Relaxed crystal structures

NaFeO2 (P31c), relaxed in r2SCAN:
{"group": "P31c", "cell": {"a": 8.806, "c": 5.746}, "sites": [["Na", "6c", 0.2274, 0.3414, 0.33], ["Fe", "6c", 0.4509, 0.1185, 0.2604], ["O", "6c", 0.4659, 0.3338, 0.2018], ["O", "6c", 0.3329, 0.0363, 0.5401]]}

KFeO2 (Cc), relaxed in r2SCAN:
{"group": "Cc", "cell": {"a": 9.729, "b": 16.787, "c": 5.817, "beta": 91.8}, "sites": [["K", "4a", 0, 0.0734, 0], ["K", "4a", 0.0889, 0.376, 0.4923], ["K", "4a", 0.3762, 0.1964, 0.4991], ["Fe", "4a", 0.0199, 0.1804, 0.5064], ["Fe", "4a", 0.2028, 0.242, 0.9955], ["Fe", "4a", 0.2462, 0.4386, 0.9855], ["O", "4a", 0.1154, 0.2005, 0.2449], ["O", "4a", 0.1423, 0.3463, 0.9577], ["O", "4a", 0.1473, 0.18, 0.7479], ["O", "4a", 0.2023, 0.494, 0.2453], ["O", "4a", 0.3946, 0.234, 0.0422], ["O", "4a", 0.4353, 0.4181, 0.9872]]}

KFeO2 (R3), relaxed in r2SCAN:
{"group": "R3", "cell": {"a": 9.31, "c": 8.644}, "sites": [["K", "9b", 0.1948, 0.9287, 0.415], ["Fe", "9b", 0.2031, 0.2138, 0.0154], ["O", "9b", 0.1924, 0.0106, 0.9902], ["O", "9b", 0.2942, 0.311, 0.2067]]}

KFeO2 (R3), relaxed in HSE06:
{"group": "R3", "cell": {"a": 9.388, "c": 8.731}, "sites": [["K", "9b", 0.1994, 0.9192, 0.415], ["Fe", "9b", 0.2027, 0.2128, 0.0239], ["O", "9b", 0.1907, 0.0099, 1.0014], ["O", "9b", 0.2995, 0.3117, 0.2116]]}

KCoO2 (P1), relaxed in r2SCAN:
{"group": "P1", "cell": {"a": 5.882, "b": 5.92, "c": 6.21, "alpha": 94.16, "beta": 100.93, "gamma": 105.63}, "sites": [["K", "1a", 0, 0, 0], ["K", "1a", 0.2115, 0.0208, 0.5145], ["K", "1a", 0.4312, 0.6094, 0.8633], ["Co", "1a", 0.5895, 0.7061, 0.3984], ["Co", "1a", 0.7894, 0.2816, 0.593], ["Co", "1a", 0.9932, 0.5046, 0.1708], ["O", "1a", 0.3, 0.7257, 0.2361], ["O", "1a", 0.5479, 0.4239, 0.5258], ["O", "1a", 0.683, 0.958, 0.6231], ["O", "1a", 0.7952, 0.6944, 0.2206], ["O", "1a", 0.9507, 0.2954, 0.3647], ["O", "1a", 0.9645, 0.4182, 0.8764]]}

KGaO2 (R3), relaxed in r2SCAN:
{"group": "R3", "cell": {"a": 9.177, "c": 8.424}, "sites": [["K", "9b", 0.0565, 0.2451, 0], ["Ga", "9b", 0.0098, 0.7979, 0.5874], ["O", "9b", 0.0229, 0.7128, 0.7844], ["O", "9b", 0.1485, 0.4715, 0.227]]}

KFeO2 (Fdd2), relaxed in r2SCAN:
{"group": "Fdd2", "cell": {"a": 10.587, "b": 20.017, "c": 7.112}, "sites": [["K", "8a", 0, 0, 0.5], ["K", "16b", 0.2692, 0.0651, 0.6899], ["Fe", "8a", 0, 0, 0.0073], ["Fe", "16b", 0.1275, 0.1337, 0.0257], ["O", "16b", 0.0414, 0.0707, 0.1734], ["O", "16b", 0.1334, 0.9709, 0.8601], ["O", "16b", 0.056, 0.1325, 0.7809]]}

NaFeO2 (R3), relaxed in r2SCAN:
{"group": "R3", "cell": {"a": 8.736, "c": 8.6}, "sites": [["Na", "9b", 0.2156, 0.901, 0.4], ["Fe", "9b", 0.2089, 0.2242, 0.0046], ["O", "9b", 0.2096, 0.0139, 0.9685], ["O", "9b", 0.2854, 0.3302, 0.1979]]}

KFeO2 (Pbca), relaxed in r2SCAN:
{"group": "Pbca", "cell": {"a": 5.56, "b": 11.167, "c": 15.913}, "sites": [["K", "8c", 0.1998, 0.2339, 0.1834], ["K", "8c", 0.2419, 0.0152, 0.5609], ["Fe", "8c", 0.2173, 0.2357, 0.4351], ["Fe", "8c", 0.2376, 0.0088, 0.8106], ["O", "8c", 0.0577, 0.5223, 0.2148], ["O", "8c", 0.0758, 0.7003, 0.015], ["O", "8c", 0.1495, 0.5919, 0.3984], ["O", "8c", 0.1803, 0.1664, 0.8421]]}
